Relaxed surfaces of Na2WO4 (C2/c)

Miller indices refer to the conventional cell with roughly a = 6.2 Å, b = 12.4 Å, c = 6.0 Å, beta = 119.7°. A slab's termination, or an adsorbate's site, needn't be the most stable one. Unless it was free, the lattice is the bulk crystal's, which may come from another functional.

A (130) slab (16 Na, 32 O and 8 W atoms), relaxed in r2SCAN:
56
Lattice="5.9902 0 0 -1.4042 10.167 0 0 0 29.1815" pbc="T T F"
O 3.722 2.709 7.017
Na -0.225 1.91 7.406
O 1.12 3.603 8.056
W 2.843 3.3 8.427
O 3.633 4.76 9.098
O 5.806 0.656 9.303
O 2.932 2.027 9.664
Na -0.173 4.501 9.746
Na 1.923 10.003 10.007
O 1.284 7.881 10.431
Na 3.07 6.305 10.642
W 0.075 1.055 11.01
O 0.337 2.807 11.188
O 4.378 8.131 11.248
O 1.522 0.245 11.697
O -0.109 5.774 11.673
W 0.027 7.543 11.652
O 4.564 0.644 11.889
Na 2.904 2.416 11.92
O 3.014 4.765 12.441
Na 2.888 8.801 12.967
Na 0.279 4.014 13.159
O 0.63 8.026 13.263
Na 1.651 0.073 14.053
W 3.196 5.266 14.138
O 0.025 1.898 14.24
O 3.552 7.006 14.188
O 3.004 2.335 14.271
O 4.639 4.528 14.911
O 1.628 4.965 14.942
W 4.447 1.597 15.044
O 2.687 10.024 14.994
Na 0.002 6.79 15.129
O -0.381 9.005 15.918
Na 1.374 2.849 16.023
Na 3.352 8.229 16.215
O 4.629 2.098 16.741
Na 4.739 4.447 17.262
O 3.079 6.219 17.293
O 1.762 1.089 17.508
O 0.131 6.618 17.484
W 0.222 9.487 17.53
O 1.862 8.9 17.933
O 1.316 4.057 17.993
W 1.578 5.808 18.172
Na 4.573 0.558 18.539
O -1.035 9.149 18.751
Na 4.316 7.027 19.174
Na 1.826 2.362 19.435
O 4.711 4.836 19.517
O 1.838 6.208 19.879
O 4.01 2.103 20.084
W 4.8 3.563 20.754
O 0.533 3.26 21.126
Na 1.878 4.954 21.775
O 3.921 4.154 22.165

A (11-1) slab (12 Na, 24 O and 6 W atoms), relaxed in r2SCAN with the first 16 atoms held:
42
Lattice="6.1204 0 0 -1.625 6.7342 0 0 0 29.3501" pbc="T T F"
Na 5.379 1.67 12.25
Na -0.884 5.064 12.259
O 1.271 0.482 12.851
O 3.271 2.403 13.375
Na 2.319 4.55 13.471
O 0.211 3.232 13.727
W 2.343 1.07 14.136
O 1.789 6.471 14.607
O 4.331 4.944 14.743
W -0.718 3.611 15.214
O 1.414 1.45 15.623
Na 5.426 0.132 15.879
O 4.474 2.279 15.975
O 0.354 4.2 16.499
Na 2.366 3.011 17.1
Na 0.884 6.352 17.091
Na 1.9 3.507 7.842
O 3.881 2.482 7.983
O -0.17 4.528 8.355
Na -1.014 6.512 8.802
O 3.022 5.219 8.902
W 5.122 3.109 9.065
O 0.335 1.927 9.16
O 2.566 0.195 10.042
W 2.131 5.671 10.383
O 4.457 3.314 10.728
Na 2.267 2.199 11.008
O 1.309 4.288 11.164
O 3.293 6.284 11.588
O 2.827 5.132 17.762
O 0.316 0.393 18.186
Na 5.478 2.482 18.342
O 3.288 1.368 18.622
W 3.989 5.744 18.967
O -0.941 4.487 19.308
O 1.29 2.755 20.19
W 2.624 1.572 20.285
O 3.098 6.197 20.448
Na 1.014 4.903 20.548
O 1.795 0.154 20.995
O 3.864 2.2 21.367
Na -0.275 1.174 21.508

A (110) slab (12 Na, 24 O and 6 W atoms), relaxed in r2SCAN:
42
Lattice="5.9902 0 0 1.5287 6.7567 0 0 0 29.0584" pbc="T T F"
Na 5.981 1.977 7.63
O 4.179 3.443 7.99
O 2.653 1.028 8.177
O 7.185 6.72 8.55
Na 4.802 5.604 8.629
W 2.911 2.602 8.934
O 1.287 3.368 8.904
W 1.569 6.233 10.208
O 3.031 5.196 10.298
O 3.549 2.305 10.579
Na 5.835 3.104 10.75
O 6.044 5.492 10.823
O 0.469 0.925 11.152
Na 2.898 0.37 11.725
Na 3.263 3.956 12.318
O 5.759 3.234 13.069
O 1.602 5.496 13.317
O 2.81 1.999 13.443
Na 0.311 1.057 13.547
O 4.567 5.73 13.669
W 6.065 4.769 13.906
W 3.107 1.637 15.153
O 4.605 0.677 15.389
Na 2.87 5.349 15.511
O 6.362 4.407 15.616
O 1.58 0.911 15.741
O 3.413 3.173 15.989
Na 5.909 2.45 16.741
Na 6.274 6.037 17.334
O 2.713 5.481 17.907
O 3.128 0.915 18.235
Na 3.337 3.303 18.309
O 5.623 4.102 18.48
O 6.141 1.21 18.761
W 1.612 0.173 18.85
W 6.262 3.804 20.125
O 1.895 3.038 20.154
Na 4.37 0.802 20.43
O 3.516 6.443 20.509
O 6.519 5.379 20.881
O 4.993 2.963 21.069
Na 3.191 4.43 21.429

A (001) slab (8 Na, 16 O and 4 W atoms), relaxed in r2SCAN with the first 10 atoms held:
28
Lattice="6.181 0 0 -3.0905 6.1999 0 0 0 25.4929" pbc="T T F"
O 2.116 5.523 11.035
W 0.741 4.48 11.445
O -0.634 5.523 11.855
Na 2.429 1.536 12.461
O 4.762 2.65 12.616
O 1.291 3.55 12.877
Na 3.624 4.664 13.032
O 0.507 0.677 13.638
W 5.313 1.72 14.048
O 3.938 0.677 14.458
O 2.128 2.872 7.556
Na 0.946 4.668 7.96
O 3.813 0.634 8.332
W 2.453 1.674 8.813
O 1.054 0.624 9.155
O 0.181 3.585 9.987
Na -2.133 4.706 10.026
Na 5.325 1.467 10.165
O 3.025 2.532 10.289
O 3.029 3.667 15.204
Na 0.729 4.733 15.328
Na 2.005 1.494 15.467
O -0.309 2.615 15.506
O -1.181 5.576 16.338
W 3.6 4.526 16.68
O 2.24 5.566 17.161
Na 5.107 1.532 17.533
O 3.926 3.328 17.937

A (041) slab (16 Na, 32 O and 8 W atoms), relaxed in r2SCAN with the first 26 atoms held:
56
Lattice="6.181 0 0 -2.8354 12.1182 0 0 0 27.4971" pbc="T T F"
O 1.419 0.769 11.539
W 0.868 2.475 11.605
O 0.762 6.29 12.122
O 3.155 10.19 12.097
O 2.243 3.361 12.292
Na 2.684 7.741 12.259
O 4.193 5.585 12.542
Na 3.752 1.205 12.575
O -0.507 2.657 12.711
O 0.445 10.875 12.737
W -0.613 6.471 13.229
O -1.164 8.177 13.295
Na -1.888 11.578 13.614
Na 2.27 5.014 13.883
O 1.546 8.414 14.202
W 0.996 10.12 14.268
O 3.725 1.817 14.786
O -0.063 5.717 14.76
Na -0.534 3.268 14.922
O 2.371 11.006 14.955
O 0.975 1.112 15.205
Na 3.879 8.851 15.238
O 3.408 6.402 15.401
O -0.379 10.302 15.375
W 2.35 1.998 15.892
O 1.799 3.704 15.958
O 3.258 7.538 7.614
Na 1.256 8.414 8.131
O -0.244 6.789 8.668
W 4.164 6.866 8.967
O 3.464 5.277 9.39
O -2.275 10.876 9.434
Na 1.168 5.359 9.798
Na -0.312 11.946 9.761
O 1.17 9.914 9.867
O 0.411 3.223 10.066
O 3.874 7.934 10.357
W 2.541 10.872 10.551
O 4.71 0.409 10.672
Na 4.231 3.926 11.026
Na -0.818 9.397 11.303
Na 1.201 7.194 16.194
Na 5.168 0.547 16.471
O 4.689 4.064 16.825
W 4.022 5.72 16.947
O 2.689 8.658 17.14
O 2.808 1.25 17.431
O -0.788 6.678 17.63
Na 0.695 4.645 17.736
Na -0.786 11.233 17.699
O 2.658 5.716 18.063
O 3.1 11.315 18.107
W 2.399 9.725 18.53
O 0.627 9.802 18.829
Na -0.874 8.177 19.366
O 3.305 9.054 19.883

A (11-3) slab (24 Na, 48 O and 12 W atoms), relaxed in r2SCAN with the first 30 atoms held:
84
Lattice="6.9274 0 0 0.0232 14.8839 0 0 0 25.8917" pbc="T T F"
Na 3.902 11.57 10.742
Na 5.806 8.497 11.28
O 3.835 1.689 11.487
O 1.189 8.754 11.628
O 5.894 10.88 11.647
O 0.194 13.472 11.554
W 0.514 11.74 11.763
Na 5.153 14.632 11.768
Na 1.798 0.252 12.189
W 6.436 3.144 12.194
O 1.056 4.004 12.31
O 5.762 6.129 12.329
O 6.757 1.412 12.403
O 3.116 13.195 12.47
Na 1.145 6.387 12.677
Na 3.049 3.314 13.215
O 1.101 11.39 13.422
O 4.364 8.29 13.489
O 5.359 3.572 13.562
O 3.137 5.697 13.582
W 4.684 6.557 13.698
Na 2.396 9.449 13.703
Na 5.991 9.954 14.124
W 3.702 12.846 14.129
O 5.249 13.706 14.245
O 3.004 0.947 14.264
O 4.023 11.113 14.338
O 0.358 8.013 14.405
Na 5.315 1.205 14.612
Na 0.314 13.016 15.15
O 3.67 13.617 7.117
O 0.758 6.036 7.264
O 5.967 8.567 7.421
Na 2.802 5.195 7.544
O 4.841 5.944 7.799
Na 3.999 9.617 7.911
W 6.319 6.909 7.987
O 6.503 14.116 8.069
W 4.919 13.303 8.307
O 5.153 11.519 8.401
Na 0.162 10.357 8.459
O 4.425 1.516 8.599
O 1.737 8.74 8.615
Na 1.809 13.873 8.717
Na 6.601 1.433 8.825
O 2.884 3.778 9.507
O 1.76 1.126 9.604
W 3.275 2.048 9.808
O 6.582 6.901 9.76
O 4.172 13.732 9.87
Na 1 4.949 10.076
Na 4.575 5.394 10.22
W 2.283 8.34 10.265
O 2.609 6.592 10.414
O 3.851 9.165 10.375
O 1.563 11.284 10.362
O 5.897 3.505 10.518
O 5.223 6.196 15.373
O 0.342 0.537 15.517
O 1.584 3.109 15.478
O 2.653 13.302 15.53
W 1.91 1.362 15.627
Na 6.546 4.307 15.672
Na 3.193 4.753 15.816
O 0.045 10.854 16.022
O 4.538 2.8 16.132
W 0.918 7.653 16.084
O 2.434 8.575 16.288
O 1.309 5.924 16.384
Na 4.52 8.269 17.067
Na 2.408 10.712 17.174
O 2.456 0.962 17.277
O 6.695 8.185 17.293
Na 4.054 14.228 17.433
O 5.991 13.066 17.491
W 6.225 11.282 17.584
O 4.641 10.47 17.822
W 4.802 2.792 17.904
Na 0.194 0.084 17.981
O 6.28 3.757 18.093
Na 1.391 4.506 18.348
O 5.154 1.134 18.471
O 3.435 3.666 18.628
O 0.546 10.969 18.775

A (111) slab (16 Na, 32 O and 8 W atoms), relaxed in r2SCAN:
56
Lattice="6.9274 0 0 2.8481 9.6992 0 0 0 26.901" pbc="T T F"
O 7.981 3.725 7.3
O 4.385 1.193 8.116
Na 2.161 1.765 8.068
O 2.061 6.327 8.098
O 0.269 0.529 8.529
W 8.233 4.81 8.646
Na 6.904 7.633 8.74
W 5.646 0.876 9.314
O 6.647 5.309 9.346
Na 3.076 7.792 9.448
Na 4.716 4.129 9.611
O 2.355 3.86 9.767
O 5.176 8.19 10.122
O 8.12 9.037 10.183
O 5.894 2.291 10.386
O 3.194 1.176 10.99
O 1.954 6.373 11.227
Na 1.121 2.593 11.429
W 5.418 9.294 11.507
Na 6.601 6.222 11.563
O 4.581 5.194 11.675
O 3.837 9.666 12.23
Na 4.446 2.537 12.332
W 2.997 5.527 12.406
Na 8.759 8.588 12.497
O 6.418 8.404 12.696
O 2.426 3.934 13.01
O 6.52 3.003 13.187
O 3.255 6.696 13.714
O 7.35 5.765 13.891
O 3.357 1.296 14.205
Na 1.017 1.111 14.404
W 6.779 4.173 14.495
Na 5.329 7.162 14.569
O 5.938 0.033 14.671
O 5.195 4.505 15.226
Na 3.174 3.478 15.338
W 4.357 0.405 15.394
Na 8.655 7.107 15.472
O 7.821 3.326 15.674
O 6.581 8.523 15.911
O 3.881 7.408 16.515
O 1.655 0.662 16.718
O 4.6 1.51 16.779
O 7.421 5.839 17.134
Na 5.06 5.571 17.29
Na 6.7 1.907 17.453
O 3.128 4.39 17.555
W 4.13 8.823 17.587
Na 2.871 2.066 18.161
W 1.542 4.889 18.255
O 9.507 9.17 18.372
O 7.714 3.372 18.803
Na 7.615 7.934 18.833
O 5.39 8.507 18.785
O 1.795 5.974 19.601

A (11-3) slab (24 Na, 48 O and 12 W atoms), relaxed in r2SCAN with the first 32 atoms held:
84
Lattice="6.9274 0 0 0.0232 14.8839 0 0 0 27.6627" pbc="T T F"
O 3.116 13.195 11.42
Na 1.145 6.387 11.628
Na 3.049 3.314 12.165
O 4.364 8.29 12.439
O 1.101 11.39 12.372
O 5.359 3.572 12.513
O 3.137 5.697 12.532
W 4.684 6.557 12.649
Na 2.396 9.449 12.653
Na 5.991 9.954 13.074
W 3.702 12.846 13.079
O 3.004 0.947 13.215
O 5.249 13.706 13.196
O 4.023 11.113 13.288
O 0.358 8.013 13.355
Na 5.315 1.205 13.562
Na 0.314 13.016 14.1
O 5.271 6.208 14.307
O 1.606 3.107 14.374
O 2.625 13.274 14.448
O 0.379 0.515 14.467
W 1.927 1.375 14.583
Na 6.566 4.267 14.588
Na 3.233 4.771 15.009
W 0.945 7.663 15.014
O 2.492 8.523 15.131
O 0.27 10.649 15.15
O 1.265 5.931 15.223
O 4.528 2.83 15.29
Na 2.58 10.906 15.497
Na 4.484 7.834 16.035
O 2.513 1.026 16.242
O 0.913 8.433 8
O 4.926 0.847 8.153
O 3.207 3.38 8.303
Na 0.043 0.002 8.426
O 2.08 0.756 8.679
Na 1.24 4.431 8.793
W 3.557 1.722 8.871
O 3.749 8.93 8.948
W 2.165 8.118 9.188
Na 4.331 5.171 9.344
O 2.396 6.333 9.279
O 5.906 3.558 9.5
O 1.692 11.219 9.483
Na 5.985 8.698 9.589
Na 3.865 11.124 9.716
O 0.145 13.481 10.391
O 5.956 10.83 10.488
O 3.816 1.715 10.644
W 0.543 11.753 10.694
O 1.42 8.546 10.751
Na 5.193 14.655 10.959
Na 1.809 0.215 11.107
W 6.453 3.16 11.15
O 5.733 6.099 11.248
O 6.776 1.412 11.3
O 1.095 3.983 11.259
O 6.823 8.122 16.414
O 4.534 10.238 16.403
O 5.78 12.809 16.362
W 6.103 11.061 16.512
Na 3.819 14.006 16.556
Na 0.459 14.449 16.704
O 4.208 5.675 16.912
W 5.085 2.468 16.969
O 1.813 12.506 17.019
O 6.6 3.39 17.175
O 5.483 0.74 17.272
Na 1.764 3.097 17.947
Na 6.571 5.522 18.074
O 3.937 3.001 18.179
O 6.65 10.663 18.162
Na 1.298 9.05 18.318
O 3.233 7.888 18.384
W 3.464 6.103 18.475
O 1.88 5.291 18.714
W 2.072 12.499 18.791
Na 4.388 9.789 18.87
O 3.548 13.464 18.983
Na 5.586 14.218 19.236
O 2.422 10.841 19.36
O 0.702 13.374 19.509
O 4.715 5.788 19.663
